Relaxed structures: Fm-3m NaCl(100) on P-4m2 AlInAs2(001) [zincblende (100)]

9 cells of NaCl(100) on 8 of AlInAs2(001), with [01-1] along [110]; the film is strained by −0.6% and −0.6% in the plane and +0.5% along its normal. The learned potential PET-MAD placed the film on the substrate, for up to three pairs of terminations. DFT then relaxed up to 6 Å on each side of the interface, with the rest of the substrate held and the rest of the film rigid, and the same atoms of each slab alone.

The interface (32 Al, 64 As, 63 Cl, 32 In and 63 Na atoms), relaxed in r2SCAN+rVV10:
254
Lattice="8.2796 8.2796 0 -8.2796 8.2796 0 0 0 56" pbc="T T F"
In -0.003 0.006 7.525
In -4.143 4.146 7.525
In 4.137 4.146 7.525
In -0.003 8.286 7.525
As 0 2.473 7.725
As 0.002 5.818 7.725
As -4.14 6.612 7.725
As 4.139 6.612 7.725
As -4.138 9.958 7.725
As 4.142 9.958 7.725
As 0 10.752 7.725
As 0.002 14.098 7.725
Al -2.069 6.206 9.152
Al 2.068 6.207 9.154
Al -6.209 10.346 9.152
Al -2.072 10.347 9.154
Al 2.07 10.346 9.152
Al 6.207 10.347 9.154
Al -2.069 14.486 9.152
Al 2.068 14.487 9.154
As -2.086 4.137 10.527
As 2.087 4.136 10.526
As -6.225 8.277 10.527
As -2.053 8.275 10.526
As 2.054 8.277 10.527
As 6.227 8.275 10.526
As -2.085 12.417 10.527
As 2.087 12.415 10.526
In 0 0 12.124
In -4.14 4.14 12.124
In 0 4.14 12.124
In 4.14 4.14 12.124
In -4.14 8.28 12.124
In 0 8.28 12.124
In 4.14 8.28 12.124
In 0 12.419 12.124
As 0 2.07 13.725
As -4.14 6.21 13.725
As 0 6.21 13.725
As 4.14 6.21 13.725
As -4.14 10.35 13.725
As 0 10.35 13.725
As 4.14 10.35 13.725
As 0 14.489 13.725
Al -2.07 2.07 15.073
Al 2.07 2.07 15.073
Al -6.21 6.21 15.073
Al -2.07 6.21 15.073
Al 2.07 6.21 15.073
Al 6.21 6.21 15.073
Al -2.07 10.35 15.073
Al 2.07 10.349 15.073
As -2.07 4.14 16.421
As 2.07 4.14 16.421
As -6.21 8.28 16.421
As -2.07 8.28 16.421
As 2.07 8.28 16.421
As 6.21 8.28 16.421
As -2.07 12.419 16.421
As 2.07 12.419 16.421
In 0 0 18.022
In -4.14 4.14 18.022
In 0 4.14 18.022
In 4.14 4.14 18.022
In -4.14 8.28 18.022
In 0 8.28 18.022
In 4.14 8.28 18.022
In 0 12.419 18.022
As 0 2.07 19.623
As -4.14 6.21 19.623
As 0 6.21 19.623
As 4.14 6.21 19.623
As -4.14 10.35 19.623
As 0 10.35 19.623
As 4.14 10.35 19.623
As 0 14.489 19.623
Al -2.07 2.07 20.971
Al 2.07 2.07 20.971
Al -6.21 6.21 20.971
Al -2.07 6.21 20.971
Al 2.07 6.21 20.971
Al 6.21 6.21 20.971
Al -2.07 10.35 20.971
Al 2.07 10.349 20.971
As -2.07 4.14 22.319
As 2.07 4.14 22.319
As -6.21 8.28 22.319
As -2.07 8.28 22.319
As 2.07 8.28 22.319
As 6.21 8.28 22.319
As -2.07 12.419 22.319
As 2.07 12.419 22.319
In 0 0 23.92
In -4.14 4.14 23.92
In 0 4.14 23.92
In 4.14 4.14 23.92
In -4.14 8.28 23.92
In 0 8.28 23.92
In 4.14 8.28 23.92
In 0 12.419 23.92
As 0.008 2.081 25.544
As -4.184 6.221 25.519
As -0.016 6.194 25.471
As 4.157 6.223 25.51
As -4.183 10.339 25.518
As 4.157 10.336 25.513
As -0.014 10.366 25.474
As 0.009 14.479 25.547
Al -2.087 6.204 26.816
Al 2.052 6.204 26.809
Al -2.087 10.358 26.816
Al 2.053 10.359 26.817
Al -2.061 2.089 26.91
Al -2.062 14.475 26.91
Al 2.058 2.091 26.954
Al 2.06 14.477 26.96
As -1.643 8.281 28.179
As 1.634 8.277 28.188
As -2.469 4.189 28.287
As 2.415 4.226 28.319
As 2.414 12.341 28.328
As -2.472 12.375 28.286
As -6.526 8.287 28.418
As 6.554 8.282 28.362
In 4.082 8.274 28.548
In -0.034 4.42 28.795
In -4.051 8.293 28.823
In -0.037 12.16 28.799
Na -0.277 8.339 31.195
Cl -0.32 5.536 31.398
Cl -0.32 11.15 31.422
Na -3.195 11.234 31.541
Na -3.185 5.471 31.57
Na 2.471 5.559 31.629
Cl -3.284 8.354 31.551
Na 2.48 11.148 31.619
Cl 5.173 5.651 31.737
Na -6.05 8.354 31.74
Cl 2.35 13.904 31.749
Cl 2.344 2.802 31.765
Cl 2.478 8.356 31.751
Cl 5.178 11.058 31.762
Na -0.392 2.733 31.887
Na 5.218 8.356 31.868
Cl 7.879 8.357 31.906
Na -0.39 13.979 31.864
Cl -0.407 8.354 34.314
Cl -3.111 5.608 34.416
Cl -3.111 11.107 34.41
Na 2.395 2.833 34.505
Na -0.374 5.624 34.479
Cl 2.357 5.593 34.467
Na 5.119 5.594 34.504
Cl -5.891 8.355 34.532
Na -3.151 8.359 34.459
Na 2.362 8.358 34.487
Na -0.375 11.088 34.475
Cl 2.356 11.121 34.468
Na 5.117 11.117 34.515
Cl -0.387 13.838 34.547
Na 2.392 13.879 34.499
Cl -0.386 2.875 34.559
Cl 5.132 8.354 34.58
Na 7.9 8.356 34.587
Na -0.384 2.837 37.289
Cl 2.376 2.837 37.289
Na -3.144 5.597 37.289
Cl -0.384 5.597 37.289
Na 2.376 5.597 37.289
Cl 5.136 5.597 37.289
Na -5.904 8.357 37.289
Cl -3.144 8.357 37.289
Na -0.384 8.357 37.289
Cl 2.376 8.357 37.289
Na 5.136 8.357 37.289
Cl 7.895 8.357 37.289
Na -3.144 11.116 37.289
Cl -0.384 11.116 37.289
Na 2.376 11.116 37.289
Cl 5.136 11.116 37.289
Na -0.384 13.876 37.289
Cl 2.376 13.876 37.289
Cl -0.384 2.837 40.078
Na 2.376 2.837 40.078
Cl -3.144 5.597 40.078
Na -0.384 5.597 40.078
Cl 2.376 5.597 40.078
Na 5.136 5.597 40.078
Cl -5.904 8.357 40.078
Na -3.144 8.357 40.078
Cl -0.384 8.357 40.078
Na 2.376 8.357 40.078
Cl 5.136 8.357 40.078
Na 7.895 8.357 40.078
Cl -3.144 11.116 40.078
Na -0.384 11.116 40.078
Cl 2.376 11.116 40.078
Na 5.136 11.116 40.078
Cl -0.384 13.876 40.078
Na 2.376 13.876 40.078
Na -0.384 2.837 42.867
Cl 2.376 2.837 42.867
Na -3.144 5.597 42.867
Cl -0.384 5.597 42.867
Na 2.376 5.597 42.867
Cl 5.136 5.597 42.867
Na -5.904 8.357 42.867
Cl -3.144 8.357 42.867
Na -0.384 8.357 42.867
Cl 2.376 8.357 42.867
Na 5.136 8.357 42.867
Cl 7.895 8.357 42.867
Na -3.144 11.116 42.867
Cl -0.384 11.116 42.867
Na 2.376 11.116 42.867
Cl 5.136 11.116 42.867
Na -0.384 13.876 42.867
Cl 2.376 13.876 42.867
Cl -0.38 2.838 45.642
Cl -3.14 5.598 45.642
Cl 2.38 5.598 45.642
Cl -5.9 8.358 45.642
Cl -0.38 8.358 45.642
Cl 5.14 8.358 45.642
Cl -3.14 11.117 45.642
Cl 2.38 11.117 45.642
Cl -0.38 13.877 45.642
Na 2.388 2.844 45.672
Na -0.372 5.603 45.672
Na 5.148 5.603 45.672
Na -3.132 8.363 45.672
Na 2.388 8.363 45.672
Na 7.908 8.363 45.672
Na -0.372 11.123 45.672
Na 5.148 11.123 45.672
Na 2.388 13.883 45.672
Na -0.379 2.839 48.387
Na -3.139 5.599 48.387
Na 2.381 5.599 48.387
Na -5.899 8.359 48.387
Na -0.379 8.359 48.387
Na 5.141 8.359 48.387
Na -3.139 11.119 48.387
Na 2.381 11.119 48.387
Na -0.379 13.879 48.387
Cl 2.381 2.837 48.495
Cl -0.379 5.597 48.495
Cl 5.14 5.597 48.495
Cl -3.139 8.357 48.495
Cl 2.38 8.357 48.495
Cl 7.9 8.357 48.495
Cl -0.379 11.117 48.495
Cl 5.14 11.117 48.495
Cl 2.38 13.877 48.495

The strained slab of Fm-3m NaCl(100) alone (63 Cl and 63 Na atoms), relaxed in r2SCAN+rVV10:
126
Lattice="8.2796 8.2796 0 -8.2796 8.2796 0 0 0 30.24" pbc="T T F"
Cl 2.366 2.847 6.707
Cl -0.393 5.606 6.711
Cl 5.126 5.606 6.708
Cl -3.153 8.366 6.707
Cl 2.367 8.366 6.709
Cl 7.885 8.366 6.707
Cl -0.393 11.126 6.711
Cl 5.126 11.126 6.708
Cl 2.366 13.886 6.707
Na -0.394 2.848 6.818
Na -3.151 5.607 6.816
Na 2.366 5.608 6.816
Na -5.914 8.367 6.814
Na -0.391 8.367 6.819
Na 5.128 8.367 6.816
Na -3.152 11.128 6.817
Na 2.366 11.126 6.816
Na -0.393 13.887 6.818
Na 2.364 2.846 9.517
Na -0.396 5.607 9.521
Na 5.123 5.606 9.517
Na -3.156 8.366 9.515
Na 2.364 8.366 9.515
Na 7.884 8.366 9.523
Na -0.395 11.125 9.52
Na 5.124 11.127 9.518
Na 2.365 13.886 9.516
Cl -0.396 2.845 9.555
Cl -3.157 5.606 9.554
Cl 2.364 5.605 9.554
Cl -5.917 8.365 9.553
Cl -0.397 8.365 9.556
Cl 5.124 8.365 9.554
Cl -3.157 11.124 9.554
Cl 2.365 11.125 9.554
Cl -0.397 13.885 9.555
Na -0.399 2.845 12.328
Cl 2.361 2.845 12.328
Na -3.159 5.605 12.328
Cl -0.399 5.605 12.328
Na 2.361 5.605 12.328
Cl 5.12 5.605 12.328
Na -5.919 8.365 12.328
Cl -3.159 8.365 12.328
Na -0.399 8.365 12.328
Cl 2.361 8.365 12.328
Na 5.12 8.365 12.328
Cl 7.88 8.365 12.328
Na -3.159 11.125 12.328
Cl -0.399 11.125 12.328
Na 2.361 11.125 12.328
Cl 5.12 11.125 12.328
Na -0.399 13.885 12.328
Cl 2.361 13.885 12.328
Cl -0.399 2.845 15.117
Na 2.361 2.845 15.117
Cl -3.159 5.605 15.117
Na -0.399 5.605 15.117
Cl 2.361 5.605 15.117
Na 5.12 5.605 15.117
Cl -5.919 8.365 15.117
Na -3.159 8.365 15.117
Cl -0.399 8.365 15.117
Na 2.361 8.365 15.117
Cl 5.12 8.365 15.117
Na 7.88 8.365 15.117
Cl -3.159 11.125 15.117
Na -0.399 11.125 15.117
Cl 2.361 11.125 15.117
Na 5.12 11.125 15.117
Cl -0.399 13.885 15.117
Na 2.361 13.885 15.117
Na -0.399 2.845 17.905
Cl 2.361 2.845 17.905
Na -3.159 5.605 17.905
Cl -0.399 5.605 17.905
Na 2.361 5.605 17.905
Cl 5.12 5.605 17.905
Na -5.919 8.365 17.905
Cl -3.159 8.365 17.905
Na -0.399 8.365 17.905
Cl 2.361 8.365 17.905
Na 5.12 8.365 17.905
Cl 7.88 8.365 17.905
Na -3.159 11.125 17.905
Cl -0.399 11.125 17.905
Na 2.361 11.125 17.905
Cl 5.12 11.125 17.905
Na -0.399 13.885 17.905
Cl 2.361 13.885 17.905
Cl -0.395 2.847 20.68
Na 2.373 2.852 20.711
Cl -3.155 5.606 20.68
Na -0.387 5.612 20.711
Cl 2.365 5.606 20.68
Na 5.133 5.612 20.711
Cl -5.915 8.366 20.68
Na -3.147 8.372 20.711
Cl -0.395 8.366 20.68
Na 2.373 8.372 20.711
Cl 5.125 8.366 20.68
Na 7.893 8.372 20.711
Cl -3.155 11.126 20.68
Na -0.387 11.132 20.711
Cl 2.365 11.126 20.68
Na 5.133 11.132 20.711
Cl -0.395 13.886 20.68
Na 2.373 13.892 20.711
Na -0.394 2.848 23.425
Na -3.154 5.608 23.425
Na 2.366 5.608 23.425
Na -5.914 8.368 23.425
Na -0.394 8.368 23.425
Na 5.126 8.368 23.425
Na -3.154 11.127 23.425
Na 2.366 11.127 23.425
Na -0.394 13.887 23.425
Cl 2.365 2.846 23.533
Cl -0.394 5.606 23.533
Cl 5.125 5.606 23.533
Cl -3.154 8.366 23.533
Cl 2.365 8.366 23.533
Cl 7.885 8.366 23.533
Cl -0.394 11.126 23.533
Cl 5.125 11.126 23.533
Cl 2.365 13.886 23.533
